Relaxed point defects in HgIn4As4Se (R3m)

Each is one defect in a periodic cell, named by the atoms that it adds and removes. Nearby atoms may have rearranged, and its site needn't be the most stable one. Unless it was free, the lattice is the bulk crystal's, which may come from another functional.

One interstitial Mg atom (As28Hg7In28MgSe7, charge +2), loosely relaxed in r2SCAN+rVV10:
71
Lattice="-8.6085 -7.4552 0 2.1521 -11.1828 0 0 -2.4851 17.6427" pbc="T T T"
Hg -4.499 -15.005 0.121
Hg -6.279 -11.349 0.118
Hg -2.369 -11.02 0.083
Hg -4.319 -7.477 0.084
Hg -8.375 -7.332 0.076
Hg -0.002 -7.222 0.121
Hg -2.166 -3.981 0.073
As -6.462 -18.621 2.596
As -4.287 -14.884 2.631
As -6.484 -11.176 2.63
As -2.166 -11.175 2.604
As -4.315 -7.454 2.612
As 0.002 -7.472 2.631
As -2.146 -3.73 2.595
In 0.001 -12.431 3.409
In -6.424 -16.152 3.461
In -4.315 -12.405 3.473
In -6.465 -8.691 3.452
In -2.162 -8.705 3.459
In -4.283 -4.979 3.45
In -0.008 -4.998 3.47
As -0.006 -12.417 6.043
As -6.462 -16.146 6.082
As -4.299 -12.421 6.096
As -6.471 -8.697 6.08
As -2.16 -8.68 6.085
As -4.308 -4.962 6.077
As -0.006 -4.962 6.093
In -4.3 -17.399 6.921
In -6.452 -13.67 6.928
In -2.133 -13.673 6.935
In -4.305 -9.938 6.924
In -0.002 -9.945 6.913
In -2.152 -6.204 6.946
In -0.012 -2.485 6.934
As -0.005 -9.936 9.547
As -4.306 -17.395 9.552
As -6.455 -13.667 9.558
As -2.145 -13.667 9.578
As -4.309 -9.936 9.556
As -2.156 -6.207 9.587
As -0.008 -2.483 9.577
In -6.455 -18.635 10.387
In -4.298 -14.923 10.39
In -6.449 -11.192 10.39
In -2.148 -11.183 10.39
In -4.305 -7.464 10.399
In 0.01 -7.463 10.394
In -2.144 -3.735 10.43
As -6.443 -18.628 13.031
As -4.317 -14.898 13.035
As -6.437 -11.177 13.033
As -2.17 -11.162 13.032
As -4.314 -7.472 13.039
As -0.001 -7.47 13.039
As -2.153 -3.725 13.15
In -6.447 -16.159 13.854
In -2.223 -16.206 13.877
In -4.288 -12.432 13.864
In 0 -12.339 13.869
In -6.461 -8.713 13.862
In -2.149 -8.693 13.868
In 0.089 -5.019 13.88
Mg -0.002 -14.902 15.968
Se -6.467 -16.175 16.476
Se -2.152 -16.131 16.532
Se -4.409 -12.382 16.475
Se 0.006 -12.422 16.525
Se -2.177 -8.802 16.478
Se -6.365 -8.642 16.473
Se -0.004 -4.968 16.534

One interstitial Mg atom (As28Hg7In28MgSe7), loosely relaxed in r2SCAN+rVV10:
71
Lattice="-8.6085 -7.4552 0 2.1521 -11.1828 0 0 -2.4851 17.6427" pbc="T T T"
Hg -2.639 -10.868 0.028
Hg -1.976 -4.114 0.042
Hg -6.48 -11.444 0.082
Hg 0.261 -7.397 0.081
Hg -3.979 -14.981 0.162
Hg -4.581 -7.274 0.16
As 1.928 -11.307 2.217
As -4.434 -14.992 2.648
As -6.57 -11.268 2.617
As -2.254 -11.283 2.566
As -0.119 -7.528 2.599
As -2.248 -3.797 2.594
As -4.471 -7.542 2.658
In -6.612 -16.36 3.327
In -6.724 -8.754 3.334
In -2.27 -8.813 3.411
In -4.401 -12.497 3.471
In -0.035 -12.488 3.485
In -0.101 -5.064 3.478
In -4.396 -5.04 3.474
As -6.517 -16.226 5.994
As -6.56 -8.723 5.999
As -4.366 -12.47 6.1
As -0.089 -12.471 6.111
As -2.222 -8.732 6.057
As -4.368 -5.016 6.109
As -0.034 -5.007 6.103
In -4.382 -17.451 6.943
In -6.491 -13.761 6.939
In -4.391 -9.969 6.907
In -0.05 -9.973 6.941
In -2.184 -6.255 6.924
In -0.055 -2.52 6.946
In -2.218 -13.728 6.981
As -4.345 -9.937 9.545
As -2.121 -6.21 9.548
As -4.343 -17.41 9.58
As -6.448 -13.698 9.592
As -2.179 -13.687 9.613
As -0.023 -9.954 9.58
As -0.024 -2.493 9.58
In -6.478 -11.2 10.442
In -2.187 -11.192 10.431
In -4.276 -7.436 10.363
In -6.477 -18.665 10.476
In -4.298 -14.95 10.515
In 0.012 -7.48 10.459
In -2.156 -3.749 10.453
As -4.249 -7.383 12.967
As -6.488 -18.637 13.128
As -6.465 -11.164 13.092
As -2.178 -11.144 13.068
As 0.02 -7.445 13.099
As -2.141 -3.708 13.091
As -4.245 -14.932 13.166
In -6.432 -16.148 13.944
In -4.299 -12.423 13.923
In -6.414 -8.66 13.864
In -2.15 -8.663 13.948
In -0.055 -12.425 13.961
In 0.001 -4.972 13.957
In -2.058 -16.164 14.076
Se -5.127 -7.936 16.038
Se -6.221 -16.302 16.545
Se -4.675 -12.271 16.505
Se -1.961 -8.934 16.537
Se -0.318 -12.342 16.555
Se 0.039 -5.048 16.568
Se -1.788 -15.864 16.686
Hg -5.794 -20.275 16.872
Mg 0.564 -14.521 17.552

One interstitial Mg atom (As28Hg7In28MgSe7, charge +1, atomic moments summing to 0.6 μB), loosely relaxed in r2SCAN+rVV10:
71
Lattice="-8.6085 -7.4552 0 2.1521 -11.1828 0 0 -2.4851 17.6427" pbc="T T T"
Hg -2.307 -11.205 0.004
Hg 0.053 -7.586 0.012
Hg -2.157 -3.724 0
Hg -4.329 -14.804 0.467
As -6.459 -18.639 2.539
As -4.318 -7.453 2.543
As -6.46 -11.198 2.557
As -2.161 -11.197 2.556
As -0.004 -7.442 2.564
As -2.165 -3.723 2.559
As -4.321 -14.916 2.968
In 0.003 -12.432 3.409
In -6.456 -8.711 3.387
In -2.153 -8.708 3.385
In -0.002 -4.966 3.427
In -6.537 -16.214 3.497
In -4.301 -12.354 3.525
In -4.24 -5.02 3.488
As -6.446 -8.693 6.027
As -2.148 -8.7 6.039
As -6.494 -16.189 6.117
As -4.311 -12.386 6.145
As -0.015 -12.432 6.052
As -4.297 -4.978 6.109
As -0.001 -4.967 6.071
In -4.302 -17.415 6.918
In -6.454 -13.696 6.917
In -2.154 -13.677 6.943
In -2.144 -6.233 6.929
In 0.018 -2.47 6.896
In -0.026 -9.974 6.968
In -4.293 -9.9 6.964
As 0.034 -2.447 9.534
As -4.305 -17.401 9.557
As -6.446 -13.716 9.556
As -2.164 -13.675 9.59
As -0.01 -9.964 9.606
As -4.301 -9.914 9.605
As -2.191 -6.214 9.561
In -6.448 -11.228 10.344
In -2.104 -3.718 10.336
In -2.16 -11.202 10.447
In -0.028 -7.456 10.361
In -6.43 -18.626 10.469
In -4.29 -14.954 10.474
In -4.329 -7.446 10.496
As -6.39 -11.444 12.98
As -0.302 -7.397 12.981
As -1.904 -3.529 12.961
As -6.341 -18.533 13.136
As -4.281 -15.051 13.146
As -2.158 -11.202 13.083
As -4.444 -7.39 13.159
In -6.728 -15.956 13.798
In -1.839 -15.98 13.798
In -6.478 -9.012 13.808
In -4.206 -12.568 13.949
In 0.083 -12.276 13.935
In -2.334 -8.745 13.942
In 0.015 -4.993 13.951
Mg -4.298 -17.381 15.122
Se -6.39 -16.217 16.438
Se -2.245 -16.208 16.435
Se -6.454 -8.574 16.429
Se -0.066 -12.506 16.522
Se -4.356 -12.347 16.536
Se -2.067 -8.686 16.526
Se 0.011 -4.952 16.544
Hg -6.447 -21.055 17.62
Hg -6.435 -13.702 17.64
Hg -4.245 -9.797 17.634
